Relaxed surfaces of W2Ti3O12 (C2/m)

Miller indices refer to the conventional cell with roughly a = 7.5 Å, b = 7.5 Å, c = 15.2 Å, beta = 97.1°. A slab's termination, or an adsorbate's site, needn't be the most stable one. Unless it was free, the lattice is the bulk crystal's, which may come from another functional.

A (021) slab (96 O, 24 Ti and 16 W atoms), relaxed in r2SCAN+U with the first 44 atoms held:
136
Lattice="7.6123 0 0 3.6284 30.9266 0 0 0 22.0419" pbc="T T F"
O 1.906 1.885 8.419
O 5.716 1.887 8.42
O 3.72 17.348 8.419
O 7.53 17.35 8.42
O 3.714 10.876 8.693
O 5.528 26.34 8.693
O 7.52 10.856 8.773
O 9.334 26.32 8.773
W 5.863 3.61 8.852
O 3.849 3.711 8.878
O 7.625 3.701 8.875
Ti 2.111 3.79 8.898
W 7.677 19.074 8.852
O 5.663 19.175 8.878
O 9.439 19.165 8.875
Ti 3.925 19.253 8.898
O 1.895 5.71 9.379
O 5.682 5.719 9.382
O 3.709 21.173 9.379
O 7.496 21.182 9.382
O 3.717 15.005 9.772
O 7.523 15.005 9.772
O 5.532 30.468 9.772
O 9.338 30.468 9.772
O 3.726 8.837 10.164
O 7.55 8.828 10.162
O 5.54 24.3 10.164
O 9.365 24.292 10.162
Ti 3.509 10.757 10.646
Ti 5.323 26.22 10.646
O 1.771 10.836 10.666
O 5.607 10.846 10.668
W 7.37 10.937 10.691
O 3.585 26.299 10.666
O 7.422 26.309 10.668
W 9.184 26.4 10.691
O 5.713 3.691 10.771
O 7.527 19.154 10.771
O 1.907 3.671 10.85
O 3.721 19.134 10.85
O 3.714 12.662 11.124
O 7.517 12.66 11.124
O 5.528 28.126 11.124
O 9.331 28.123 11.124
O 5.748 0.444 5.891
O 1.935 0.586 5.961
O 3.846 9.903 6.48
O 7.571 9.899 6.523
O 5.667 25.294 6.496
O 9.402 25.328 6.525
O 1.976 11.832 6.629
O 3.827 27.242 6.55
O 7.419 27.262 6.612
O 5.619 11.859 6.672
Ti 7.4 11.613 7.081
W 3.7 11.75 7.12
Ti 9.184 27.099 7.061
W 5.515 27.225 7.111
O 5.736 4.626 7.228
O 1.939 4.71 7.17
O 7.551 20.047 7.243
O 3.752 20.138 7.182
O 9.4 29.009 7.334
O 3.793 6.952 7.447
O 7.575 13.672 7.389
O 5.612 22.379 7.429
O 7.572 6.948 7.489
O 3.782 13.587 7.466
O 9.394 22.382 7.456
O 5.598 28.994 7.508
W 9.38 30.847 7.493
W 1.944 0.251 7.615
Ti 1.868 6.363 7.734
O 1.841 15.549 7.713
O 5.643 15.553 7.714
Ti 3.685 21.823 7.737
O 0.02 -0.001 7.843
O 3.85 0.002 7.837
Ti 5.677 6.399 7.767
Ti 7.495 21.882 7.78
Ti 5.608 24.271 7.945
Ti 3.805 8.819 7.96
Ti 7.624 8.828 8.032
Ti 9.439 24.287 7.997
O 1.874 8.504 8.06
O 5.677 8.45 8.111
W 7.511 15.325 8.106
O 3.691 23.917 8.073
O 7.504 23.863 8.128
W 3.706 15.559 8.171
O 7.555 6.098 11.432
O 9.357 21.61 11.416
W 5.542 29.914 11.373
W 9.35 30.149 11.437
Ti 5.608 5.719 11.513
O 3.747 6.044 11.484
Ti 7.422 21.186 11.547
O 5.558 21.557 11.47
Ti 1.815 5.728 11.583
Ti 3.641 21.202 11.599
O 1.77 14.545 11.707
O 5.601 14.548 11.701
Ti 7.556 8.148 11.776
Ti 3.753 8.184 11.81
Ti 9.366 23.592 11.764
Ti 5.564 23.651 11.807
O 3.606 29.921 11.83
O 7.407 29.925 11.831
W 3.678 14.297 11.928
O 3.651 16.479 12.035
O 1.839 0.96 12.078
O 1.828 7.596 12.096
O 5.66 7.6 12.056
W 7.482 14.626 12.051
O 3.637 23.094 12.114
O 7.467 23.092 12.087
O 5.657 0.875 12.154
O 7.461 16.464 12.21
O 7.497 9.922 12.316
O 9.31 25.427 12.301
W 1.92 2.797 12.423
O 3.682 9.837 12.374
W 3.734 18.248 12.432
O 5.497 25.336 12.361
Ti 5.832 2.935 12.463
Ti 7.676 18.375 12.482
O 3.644 2.716 12.914
O 7.614 2.688 12.87
O 9.443 18.212 12.931
O 5.662 4.649 13.021
O 5.422 18.231 12.993
O 7.46 20.146 13.018
O 3.582 20.179 13.047
O 1.774 4.644 13.063
O 3.687 13.962 13.582
O 7.485 14.103 13.653

A (021) slab with H added as an adsorbate (1 H, 96 O, 24 Ti and 16 W atoms), relaxed in r2SCAN+U with the first 46 atoms held:
137
Lattice="7.6123 0 0 3.6284 30.9266 0 0 0 22.0419" pbc="T T F"
O 5.748 0.444 5.89
O 1.935 0.586 5.961
O 3.846 9.903 6.479
O 7.571 9.899 6.522
O 5.667 25.294 6.496
O 9.402 25.328 6.524
O 3.827 27.242 6.549
O 1.976 11.832 6.628
O 7.419 27.262 6.611
O 5.619 11.859 6.671
Ti 7.4 11.613 7.08
W 3.7 11.75 7.12
Ti 9.184 27.099 7.06
W 5.515 27.225 7.11
O 5.736 4.626 7.227
O 1.939 4.71 7.169
O 7.551 20.047 7.242
O 3.752 20.138 7.182
O 9.4 29.009 7.333
O 3.793 6.952 7.447
O 7.575 13.672 7.388
O 5.612 22.379 7.428
O 7.572 6.948 7.488
O 3.782 13.587 7.465
O 9.394 22.382 7.455
O 5.598 28.994 7.507
W 9.38 30.847 7.492
W 1.944 0.251 7.614
Ti 1.868 6.363 7.733
O 1.841 15.549 7.712
O 5.643 15.553 7.713
Ti 3.685 21.823 7.736
O 0.02 -0.001 7.842
O 3.85 0.002 7.836
Ti 5.677 6.399 7.766
Ti 7.495 21.882 7.779
Ti 5.608 24.271 7.944
Ti 3.805 8.819 7.959
Ti 7.624 8.828 8.031
Ti 9.439 24.287 7.996
O 1.874 8.504 8.059
O 5.677 8.45 8.11
W 7.511 15.325 8.106
O 3.691 23.917 8.072
O 7.504 23.863 8.127
W 3.706 15.559 8.17
O 3.76 17.347 7.92
O 7.574 17.325 8.179
O 1.937 1.923 8.332
O 5.749 1.903 8.264
Ti 3.924 19.085 8.684
O 5.488 26.482 8.743
W 5.852 3.592 8.773
Ti 2.112 3.727 8.751
O 3.685 11.039 8.76
O 7.507 10.973 8.797
W 7.671 19.047 8.763
O 9.3 26.444 8.771
O 3.889 3.74 8.945
O 7.621 3.728 8.93
O 5.7 19.092 8.897
O 9.453 19.097 8.899
O 1.896 5.74 9.427
O 5.699 5.78 9.423
O 3.719 21.106 9.444
O 7.505 21.196 9.414
O 7.498 14.994 9.788
O 5.511 30.423 9.768
O 9.328 30.56 9.784
O 3.696 15.299 9.856
O 7.544 8.745 10.027
O 3.734 8.763 10.002
O 5.574 24.317 10.009
O 9.359 24.305 10.032
O 3.783 18.283 10.562
O 1.762 10.764 10.688
O 5.614 10.816 10.666
O 3.566 26.413 10.655
O 7.446 26.425 10.653
O 1.936 3.465 10.788
O 5.761 3.585 10.814
W 7.396 10.924 10.807
Ti 3.536 10.953 10.761
O 7.576 19.071 10.755
Ti 5.4 26.385 10.837
W 9.251 26.463 10.774
O 3.654 12.666 11.236
O 3.768 6.049 11.405
O 7.559 6.055 11.434
O 7.494 12.602 11.373
Ti 3.669 21.336 11.379
O 5.587 21.603 11.41
O 9.358 21.64 11.361
O 9.316 28.198 11.369
W 5.496 30.034 11.428
W 9.305 30.192 11.449
Ti 5.665 5.584 11.525
Ti 1.833 5.671 11.481
Ti 3.779 7.974 11.548
Ti 7.456 21.153 11.512
O 5.501 28.195 11.47
Ti 7.549 8.033 11.623
Ti 5.611 23.643 11.623
Ti 9.336 23.596 11.633
O 1.742 14.482 11.815
O 5.547 14.46 11.81
O 3.592 30.021 11.814
O 7.417 30.017 11.806
O 1.858 7.574 11.928
O 5.654 7.575 11.95
O 3.653 23.143 11.95
O 7.479 23.107 11.981
W 3.595 14.369 12.149
W 7.404 14.601 12.133
O 1.873 0.918 12.169
O 5.675 0.926 12.249
O 7.439 16.419 12.223
O 7.476 9.805 12.308
W 3.779 18.131 12.299
O 5.513 25.31 12.33
O 9.307 25.384 12.286
W 1.935 2.784 12.437
O 3.77 9.772 12.417
Ti 7.692 18.343 12.431
Ti 5.845 2.836 12.501
O 3.659 16.261 12.477
O 3.613 20.033 12.61
O 5.49 18.183 12.817
O 9.465 18.153 12.797
O 7.675 2.695 12.934
O 3.651 2.708 12.981
O 5.665 4.646 13.034
O 1.836 4.673 12.971
H 4.478 10.037 13.017
O 7.49 20.142 12.982
O 3.614 13.811 13.738
O 7.432 14.158 13.761

A (021) slab with H added as an adsorbate (1 H, 96 O, 24 Ti and 16 W atoms, net moment 1 μB), relaxed in r2SCAN+U with the first 46 atoms held:
137
Lattice="7.6123 0 0 3.6284 30.9266 0 0 0 22.0419" pbc="T T F"
O 5.748 0.444 5.89
O 1.935 0.586 5.961
O 3.846 9.903 6.479
O 7.571 9.899 6.522
O 5.667 25.294 6.496
O 9.402 25.328 6.524
O 3.827 27.242 6.549
O 1.976 11.832 6.628
O 7.419 27.262 6.611
O 5.619 11.859 6.671
Ti 7.4 11.613 7.08
W 3.7 11.75 7.12
Ti 9.184 27.099 7.06
W 5.515 27.225 7.11
O 5.736 4.626 7.227
O 1.939 4.71 7.169
O 7.551 20.047 7.242
O 3.752 20.138 7.182
O 9.4 29.009 7.333
O 3.793 6.952 7.447
O 7.575 13.672 7.388
O 5.612 22.379 7.428
O 7.572 6.948 7.488
O 3.782 13.587 7.465
O 9.394 22.382 7.455
O 5.598 28.994 7.507
W 9.38 30.847 7.492
W 1.944 0.251 7.614
Ti 1.868 6.363 7.733
O 1.841 15.549 7.712
O 5.643 15.553 7.713
Ti 3.685 21.823 7.736
O 0.02 -0.001 7.842
O 3.85 0.002 7.836
Ti 5.677 6.399 7.766
Ti 7.495 21.882 7.779
Ti 5.608 24.271 7.944
Ti 3.805 8.819 7.959
Ti 7.624 8.828 8.031
Ti 9.439 24.287 7.996
O 1.874 8.504 8.059
O 5.677 8.45 8.11
W 7.511 15.325 8.106
O 3.691 23.917 8.072
O 7.504 23.863 8.127
W 3.706 15.559 8.17
O 3.764 17.34 7.917
O 1.934 1.943 8.248
O 7.575 17.327 8.182
O 5.758 1.901 8.254
Ti 2.129 3.707 8.744
Ti 3.942 19.093 8.692
O 5.483 26.48 8.743
W 5.866 3.589 8.769
O 7.512 10.99 8.788
O 3.669 11.099 8.758
W 7.686 19.05 8.766
O 9.285 26.434 8.772
O 3.892 3.738 8.932
O 7.63 3.735 8.93
O 5.702 19.095 8.888
O 9.459 19.096 8.887
O 5.681 5.779 9.424
O 3.72 21.094 9.44
O 7.505 21.188 9.409
O 1.908 5.705 9.452
O 7.5 14.997 9.784
O 5.567 30.509 9.826
O 9.367 30.555 9.768
O 3.697 15.312 9.854
O 7.532 8.772 10.029
O 3.744 8.898 9.964
O 5.563 24.321 10.016
O 9.35 24.303 10.036
O 5.61 10.871 10.64
O 3.782 18.278 10.55
O 3.548 26.394 10.65
O 1.961 3.04 10.686
O 1.745 10.784 10.692
O 7.579 19.067 10.746
O 7.42 26.416 10.654
O 5.756 3.557 10.784
Ti 3.519 10.905 10.753
W 7.386 10.936 10.813
Ti 5.345 26.37 10.838
W 9.206 26.444 10.771
O 3.656 12.683 11.211
Ti 1.845 5.799 11.442
O 3.768 5.981 11.429
O 7.551 6.039 11.358
O 7.494 12.621 11.393
Ti 3.666 21.321 11.389
O 5.583 21.606 11.4
O 9.352 21.639 11.35
O 9.298 28.173 11.356
W 9.395 30.182 11.435
Ti 5.654 5.619 11.523
Ti 3.759 8.004 11.543
Ti 7.451 21.144 11.52
O 5.458 28.198 11.479
W 5.608 30.029 11.469
Ti 7.505 8.032 11.635
Ti 5.606 23.635 11.629
Ti 9.335 23.581 11.637
O 1.74 14.493 11.833
O 5.553 14.474 11.826
O 3.572 29.983 11.793
O 7.441 29.95 11.798
O 5.695 7.525 12.003
O 1.787 7.578 12.01
O 3.646 23.136 11.964
O 7.474 23.106 11.991
W 3.596 14.316 12.14
O 5.627 0.872 12.239
W 7.406 14.588 12.153
O 7.444 16.423 12.213
O 7.433 9.83 12.307
W 3.782 18.096 12.291
O 5.488 25.307 12.332
O 9.286 25.379 12.286
O 1.84 0.745 12.412
W 1.939 2.713 12.393
O 3.776 9.869 12.423
Ti 7.697 18.318 12.426
Ti 5.851 2.844 12.461
O 3.659 16.257 12.46
O 3.611 20.027 12.602
O 1.793 4.555 12.813
O 5.489 18.187 12.811
O 9.465 18.159 12.796
O 3.661 2.644 12.901
O 7.639 2.615 12.855
H 4.587 10.127 12.879
O 5.68 4.601 13.024
O 7.484 20.138 12.977
O 3.618 13.774 13.734
O 7.43 14.176 13.787

A (021) slab with H added as an adsorbate (1 H, 96 O, 24 Ti and 16 W atoms, net moment 1 μB), relaxed in r2SCAN+U with the first 46 atoms held:
137
Lattice="7.6123 0 0 3.6284 30.9266 0 0 0 22.0419" pbc="T T F"
O 5.748 0.444 5.89
O 1.935 0.586 5.961
O 3.846 9.903 6.479
O 7.571 9.899 6.522
O 5.667 25.294 6.496
O 9.402 25.328 6.524
O 3.827 27.242 6.549
O 1.976 11.832 6.628
O 7.419 27.262 6.611
O 5.619 11.859 6.671
Ti 7.4 11.613 7.08
W 3.7 11.75 7.12
Ti 9.184 27.099 7.06
W 5.515 27.225 7.11
O 5.736 4.626 7.227
O 1.939 4.71 7.169
O 7.551 20.047 7.242
O 3.752 20.138 7.182
O 9.4 29.009 7.333
O 3.793 6.952 7.447
O 7.575 13.672 7.388
O 5.612 22.379 7.428
O 7.572 6.948 7.488
O 3.782 13.587 7.465
O 9.394 22.382 7.455
O 5.598 28.994 7.507
W 9.38 30.847 7.492
W 1.944 0.251 7.614
Ti 1.868 6.363 7.733
O 1.841 15.549 7.712
O 5.643 15.553 7.713
Ti 3.685 21.823 7.736
O 0.02 -0.001 7.842
O 3.85 0.002 7.836
Ti 5.677 6.399 7.766
Ti 7.495 21.882 7.779
Ti 5.608 24.271 7.944
Ti 3.805 8.819 7.959
Ti 7.624 8.828 8.031
Ti 9.439 24.287 7.996
O 1.874 8.504 8.059
O 5.677 8.45 8.11
W 7.511 15.325 8.106
O 3.691 23.917 8.072
O 7.504 23.863 8.127
W 3.706 15.559 8.17
O 3.763 17.343 7.93
O 7.574 17.329 8.196
O 1.935 1.943 8.258
O 5.752 1.903 8.255
Ti 2.127 3.705 8.743
O 3.683 11.044 8.744
Ti 3.938 19.097 8.702
O 5.481 26.486 8.743
W 5.863 3.589 8.767
O 7.509 10.98 8.789
W 7.681 19.054 8.772
O 9.282 26.454 8.773
O 3.893 3.746 8.942
O 7.629 3.73 8.932
O 5.701 19.1 8.891
O 9.454 19.102 8.891
O 5.694 5.774 9.427
O 3.717 21.102 9.437
O 7.5 21.2 9.407
O 1.889 5.695 9.458
O 7.5 14.998 9.782
O 5.567 30.508 9.82
O 9.367 30.563 9.772
O 3.698 15.312 9.852
O 7.539 8.705 10.019
O 3.74 8.771 10.016
O 5.556 24.349 10.024
O 9.351 24.341 10.04
O 3.775 18.335 10.566
O 1.958 3.077 10.699
O 1.704 10.752 10.729
O 5.642 10.807 10.662
O 3.544 26.434 10.655
O 7.416 26.442 10.657
O 5.759 3.568 10.789
Ti 3.617 10.825 10.776
W 7.454 10.98 10.818
O 7.574 19.101 10.757
Ti 5.342 26.357 10.832
W 9.203 26.455 10.774
O 3.615 12.707 11.253
O 9.343 21.671 11.332
Ti 1.812 5.767 11.444
O 3.754 6.059 11.415
O 7.543 6.05 11.44
O 7.478 12.647 11.415
Ti 3.658 21.329 11.395
O 5.578 21.636 11.39
O 9.285 28.202 11.362
W 9.398 30.186 11.437
Ti 5.65 5.611 11.513
Ti 7.444 21.159 11.517
O 5.467 28.217 11.473
W 5.606 30.029 11.463
Ti 3.769 8.013 11.596
Ti 7.507 8.087 11.64
Ti 5.6 23.64 11.635
Ti 9.332 23.591 11.637
O 5.566 14.512 11.837
O 3.577 30.003 11.796
O 7.434 29.995 11.81
O 1.732 14.541 11.859
O 5.642 7.543 11.967
O 1.843 7.588 11.961
O 7.468 23.136 11.993
O 3.638 23.156 11.972
W 3.666 14.292 12.137
O 5.638 0.892 12.242
W 7.469 14.637 12.174
O 7.432 16.475 12.221
O 7.43 9.797 12.328
W 3.771 18.108 12.308
O 5.478 25.323 12.334
O 9.283 25.405 12.287
O 1.82 0.776 12.405
W 1.942 2.702 12.4
O 3.638 16.301 12.442
Ti 7.69 18.351 12.445
Ti 5.853 2.843 12.466
O 3.913 9.707 12.529
O 3.597 20.077 12.621
O 1.819 4.574 12.824
O 5.47 18.234 12.842
O 9.451 18.211 12.823
O 3.658 2.65 12.913
O 7.638 2.661 12.874
O 5.634 4.615 13.014
O 7.471 20.186 12.983
H 4.662 9.93 13.093
O 3.673 13.799 13.752
O 7.452 14.23 13.809

A (021) slab with H added as an adsorbate (1 H, 96 O, 24 Ti and 16 W atoms, net moment 1 μB), relaxed in r2SCAN+U with the first 46 atoms held:
137
Lattice="7.6123 0 0 3.6284 30.9266 0 0 0 22.0419" pbc="T T F"
O 5.748 0.444 5.89
O 1.935 0.586 5.961
O 3.846 9.903 6.479
O 7.571 9.899 6.522
O 5.667 25.294 6.496
O 9.402 25.328 6.524
O 3.827 27.242 6.549
O 1.976 11.832 6.628
O 7.419 27.262 6.611
O 5.619 11.859 6.671
Ti 7.4 11.613 7.08
W 3.7 11.75 7.12
Ti 9.184 27.099 7.06
W 5.515 27.225 7.11
O 5.736 4.626 7.227
O 1.939 4.71 7.169
O 7.551 20.047 7.242
O 3.752 20.138 7.182
O 9.4 29.009 7.333
O 3.793 6.952 7.447
O 7.575 13.672 7.388
O 5.612 22.379 7.428
O 7.572 6.948 7.488
O 3.782 13.587 7.465
O 9.394 22.382 7.455
O 5.598 28.994 7.507
W 9.38 30.847 7.492
W 1.944 0.251 7.614
Ti 1.868 6.363 7.733
O 1.841 15.549 7.712
O 5.643 15.553 7.713
Ti 3.685 21.823 7.736
O 0.02 -0.001 7.842
O 3.85 0.002 7.836
Ti 5.677 6.399 7.766
Ti 7.495 21.882 7.779
Ti 5.608 24.271 7.944
Ti 3.805 8.819 7.959
Ti 7.624 8.828 8.031
Ti 9.439 24.287 7.996
O 1.874 8.504 8.059
O 5.677 8.45 8.11
W 7.511 15.325 8.106
O 3.691 23.917 8.072
O 7.504 23.863 8.127
W 3.706 15.559 8.17
O 3.762 17.338 8.017
O 1.935 1.944 8.248
O 7.574 17.325 8.201
O 5.753 1.903 8.256
Ti 2.126 3.705 8.746
Ti 3.941 19.14 8.737
O 5.482 26.486 8.744
W 5.864 3.59 8.77
O 7.498 10.988 8.776
O 3.684 11.081 8.757
W 7.684 19.058 8.774
O 9.284 26.447 8.773
O 3.891 3.745 8.937
O 7.629 3.732 8.934
O 5.707 19.102 8.894
O 9.457 19.102 8.889
O 5.69 5.777 9.427
O 3.72 21.11 9.438
O 7.506 21.194 9.407
O 1.897 5.697 9.458
O 7.505 14.996 9.782
O 5.566 30.52 9.828
O 9.366 30.563 9.768
O 3.679 15.228 9.857
O 3.746 8.801 9.968
O 7.542 8.758 10.019
O 5.56 24.339 10.016
O 9.353 24.323 10.035
O 1.729 10.84 10.632
O 5.643 10.848 10.629
O 3.786 18.457 10.626
O 1.963 3.037 10.687
O 3.547 26.418 10.651
O 7.418 26.432 10.653
O 5.752 3.579 10.786
Ti 3.571 10.899 10.845
W 7.432 10.98 10.805
O 7.586 19.097 10.761
Ti 5.343 26.378 10.835
W 9.205 26.461 10.771
O 9.354 21.659 11.339
Ti 1.845 5.807 11.436
O 3.759 6.052 11.448
O 7.546 6.089 11.425
O 3.676 12.602 11.402
O 7.48 12.674 11.379
Ti 3.664 21.334 11.42
O 5.581 21.627 11.388
O 9.291 28.192 11.359
W 9.395 30.199 11.437
Ti 5.633 5.644 11.511
Ti 7.45 21.168 11.515
O 5.461 28.216 11.48
W 5.606 30.041 11.472
Ti 3.79 8.135 11.596
Ti 7.516 8.089 11.63
Ti 5.604 23.648 11.628
Ti 9.336 23.597 11.634
O 5.538 14.562 11.723
O 1.74 14.548 11.75
O 3.571 29.998 11.796
O 7.438 29.978 11.807
O 1.837 7.612 11.935
O 5.656 7.585 11.947
W 3.554 14.438 11.961
O 7.474 23.13 11.984
O 3.645 23.155 11.968
W 7.352 14.639 12.091
O 5.631 0.897 12.228
O 7.456 16.469 12.178
O 3.703 9.757 12.339
O 7.494 9.85 12.3
O 5.485 25.323 12.331
O 9.287 25.398 12.284
O 1.828 0.761 12.419
W 1.938 2.717 12.396
O 3.656 16.374 12.442
W 3.793 18.188 12.371
Ti 5.849 2.869 12.465
Ti 7.702 18.366 12.454
O 3.612 20.133 12.712
O 1.802 4.571 12.801
O 7.636 2.647 12.863
O 3.657 2.655 12.908
O 9.456 18.236 12.859
O 5.504 18.257 12.884
O 5.655 4.63 13.014
O 7.48 20.192 12.984
O 7.382 14.212 13.724
O 3.67 13.917 13.758
H 3.728 12.967 13.917

A (021) slab with H added as an adsorbate (1 H, 96 O, 24 Ti and 16 W atoms, net moment 0.2 μB), relaxed in r2SCAN+U with the first 46 atoms held:
137
Lattice="7.6123 0 0 3.6284 30.9266 0 0 0 22.0419" pbc="T T F"
O 5.748 0.444 5.89
O 1.935 0.586 5.961
O 3.846 9.903 6.479
O 7.571 9.899 6.522
O 5.667 25.294 6.496
O 9.402 25.328 6.524
O 3.827 27.242 6.549
O 1.976 11.832 6.628
O 7.419 27.262 6.611
O 5.619 11.859 6.671
Ti 7.4 11.613 7.08
W 3.7 11.75 7.12
Ti 9.184 27.099 7.06
W 5.515 27.225 7.11
O 5.736 4.626 7.227
O 1.939 4.71 7.169
O 7.551 20.047 7.242
O 3.752 20.138 7.182
O 9.4 29.009 7.333
O 3.793 6.952 7.447
O 7.575 13.672 7.388
O 5.612 22.379 7.428
O 7.572 6.948 7.488
O 3.782 13.587 7.465
O 9.394 22.382 7.455
O 5.598 28.994 7.507
W 9.38 30.847 7.492
W 1.944 0.251 7.614
Ti 1.868 6.363 7.733
O 1.841 15.549 7.712
O 5.643 15.553 7.713
Ti 3.685 21.823 7.736
O 0.02 -0.001 7.842
O 3.85 0.002 7.836
Ti 5.677 6.399 7.766
Ti 7.495 21.882 7.779
Ti 5.608 24.271 7.944
Ti 3.805 8.819 7.959
Ti 7.624 8.828 8.031
Ti 9.439 24.287 7.996
O 1.874 8.504 8.059
O 5.677 8.45 8.11
W 7.511 15.325 8.106
O 3.691 23.917 8.072
O 7.504 23.863 8.127
W 3.706 15.559 8.17
O 3.754 17.358 7.892
O 1.935 1.945 8.245
O 7.571 17.311 8.195
O 5.753 1.905 8.258
Ti 2.125 3.705 8.748
Ti 3.874 19.057 8.67
O 5.483 26.488 8.745
W 5.862 3.592 8.771
O 3.686 11.047 8.751
O 7.5 10.963 8.781
W 7.632 19.046 8.761
O 9.287 26.449 8.773
O 3.89 3.748 8.941
O 7.627 3.735 8.936
O 5.697 19.08 8.906
O 9.439 19.092 8.909
O 5.691 5.786 9.427
O 3.712 21.122 9.448
O 7.495 21.215 9.419
O 1.897 5.699 9.46
O 7.468 14.982 9.826
O 5.556 30.526 9.829
O 9.36 30.569 9.766
O 3.718 15.301 9.864
O 3.737 8.837 9.996
O 7.543 8.784 10.035
O 5.561 24.335 10.014
O 9.356 24.32 10.034
O 5.618 10.853 10.646
O 3.781 18.248 10.554
O 1.955 3.038 10.687
O 1.746 10.864 10.657
O 3.55 26.422 10.652
O 7.422 26.432 10.654
O 5.748 3.597 10.791
Ti 3.537 10.86 10.809
W 7.396 10.956 10.776
O 7.571 19.108 10.768
Ti 5.354 26.395 10.835
W 9.213 26.472 10.769
O 3.688 12.72 11.219
O 7.469 12.675 11.274
Ti 1.85 5.817 11.437
O 3.764 6.089 11.442
O 7.546 6.118 11.422
Ti 3.664 21.344 11.366
O 5.585 21.628 11.414
O 9.352 21.663 11.363
O 9.294 28.198 11.355
W 9.378 30.209 11.436
Ti 5.636 5.65 11.512
Ti 7.451 21.192 11.493
O 5.471 28.216 11.48
W 5.585 30.048 11.472
Ti 3.793 8.14 11.618
Ti 7.52 8.093 11.646
Ti 9.342 23.614 11.637
Ti 5.601 23.662 11.628
O 1.709 14.521 11.761
O 3.571 30.004 11.796
O 7.436 29.991 11.803
O 5.576 14.497 11.913
W 7.385 14.663 11.901
O 1.84 7.631 11.954
O 5.657 7.613 11.963
O 7.474 23.133 11.976
O 3.647 23.157 11.955
W 3.543 14.326 12.102
O 7.439 16.43 12.102
O 5.644 0.917 12.223
O 3.69 9.796 12.325
O 7.494 9.872 12.298
W 3.778 18.108 12.287
O 5.489 25.33 12.333
O 9.291 25.402 12.287
O 1.837 0.774 12.421
W 1.932 2.719 12.396
Ti 7.68 18.422 12.437
Ti 5.836 2.875 12.468
O 3.652 16.252 12.457
O 3.61 20.025 12.573
O 1.811 4.593 12.788
O 5.5 18.179 12.804
O 9.452 18.155 12.796
O 3.658 2.676 12.912
O 7.638 2.668 12.868
O 5.66 4.654 13.013
O 7.494 20.186 12.991
O 3.473 13.809 13.712
O 7.542 14.118 13.676
H 8.407 13.9 14.05

A (021) slab with H added as an adsorbate (1 H, 96 O, 24 Ti and 16 W atoms, net moment 1 μB), relaxed in r2SCAN+U with the first 46 atoms held:
137
Lattice="7.6123 0 0 3.6284 30.9266 0 0 0 22.0419" pbc="T T F"
O 5.748 0.444 5.89
O 1.935 0.586 5.961
O 3.846 9.903 6.479
O 7.571 9.899 6.522
O 5.667 25.294 6.496
O 9.402 25.328 6.524
O 3.827 27.242 6.549
O 1.976 11.832 6.628
O 7.419 27.262 6.611
O 5.619 11.859 6.671
Ti 7.4 11.613 7.08
W 3.7 11.75 7.12
Ti 9.184 27.099 7.06
W 5.515 27.225 7.11
O 5.736 4.626 7.227
O 1.939 4.71 7.169
O 7.551 20.047 7.242
O 3.752 20.138 7.182
O 9.4 29.009 7.333
O 3.793 6.952 7.447
O 7.575 13.672 7.388
O 5.612 22.379 7.428
O 7.572 6.948 7.488
O 3.782 13.587 7.465
O 9.394 22.382 7.455
O 5.598 28.994 7.507
W 9.38 30.847 7.492
W 1.944 0.251 7.614
Ti 1.868 6.363 7.733
O 1.841 15.549 7.712
O 5.643 15.553 7.713
Ti 3.685 21.823 7.736
O 0.02 -0.001 7.842
O 3.85 0.002 7.836
Ti 5.677 6.399 7.766
Ti 7.495 21.882 7.779
Ti 5.608 24.271 7.944
Ti 3.805 8.819 7.959
Ti 7.624 8.828 8.031
Ti 9.439 24.287 7.996
O 1.874 8.504 8.059
O 5.677 8.45 8.11
W 7.511 15.325 8.106
O 3.691 23.917 8.072
O 7.504 23.863 8.127
W 3.706 15.559 8.17
O 3.742 17.416 7.873
O 1.934 1.942 8.248
O 7.561 17.348 8.179
O 5.753 1.902 8.254
Ti 2.126 3.706 8.744
O 3.685 11.015 8.748
Ti 3.796 19.019 8.658
O 5.482 26.494 8.75
W 5.864 3.591 8.768
O 7.499 10.945 8.788
W 7.582 19.032 8.772
O 9.282 26.446 8.78
O 3.89 3.742 8.938
O 7.628 3.729 8.936
O 5.708 19.123 8.955
O 9.418 19.128 8.953
O 5.69 5.771 9.429
O 1.896 5.69 9.462
O 3.694 21.183 9.464
O 7.483 21.281 9.45
O 7.492 15.004 9.797
O 5.56 30.521 9.834
O 9.365 30.565 9.769
O 3.694 15.305 9.866
O 7.54 8.744 10.034
O 3.739 8.795 9.991
O 5.546 24.339 10.013
O 9.356 24.307 10.04
O 5.628 10.831 10.646
O 3.795 18.31 10.589
O 1.964 3.019 10.686
O 1.736 10.831 10.655
O 3.542 26.41 10.659
O 7.413 26.418 10.659
O 5.751 3.572 10.787
Ti 3.539 10.861 10.8
W 7.404 10.951 10.791
O 7.586 19.169 10.817
Ti 5.336 26.39 10.832
W 9.198 26.461 10.765
O 3.685 12.672 11.214
Ti 1.845 5.808 11.433
O 3.758 6.049 11.45
O 7.546 6.079 11.432
O 7.471 12.647 11.365
Ti 7.439 21.205 11.401
Ti 3.645 21.319 11.378
O 9.284 28.183 11.351
W 9.393 30.2 11.438
Ti 5.632 5.641 11.509
O 5.598 21.613 11.462
O 9.323 21.626 11.454
O 5.456 28.209 11.485
W 5.606 30.041 11.477
Ti 3.79 8.133 11.618
Ti 7.516 8.082 11.645
Ti 9.342 23.612 11.645
Ti 5.583 23.664 11.624
O 1.738 14.509 11.772
O 5.553 14.535 11.795
O 3.563 29.984 11.8
O 7.437 29.965 11.804
O 1.837 7.606 11.948
O 3.64 23.146 11.945
O 7.464 23.134 11.929
O 5.654 7.577 11.96
W 3.58 14.314 12.064
W 7.395 14.579 12.058
O 7.477 16.466 12.102
O 5.628 0.891 12.23
O 3.695 9.774 12.319
O 7.49 9.838 12.301
W 3.783 18.103 12.316
O 5.482 25.324 12.334
O 9.282 25.39 12.291
O 1.823 0.743 12.428
W 1.936 2.717 12.397
Ti 7.689 18.246 12.405
Ti 5.847 2.871 12.466
O 3.639 16.298 12.456
O 3.65 20.066 12.63
O 1.805 4.563 12.797
O 9.452 18.239 12.819
O 3.654 2.638 12.91
O 7.634 2.637 12.86
O 5.505 18.214 12.86
O 5.652 4.624 13.015
O 7.34 20.187 13.11
H 6.434 20.218 13.45
O 3.602 13.828 13.678
O 7.445 14.228 13.707
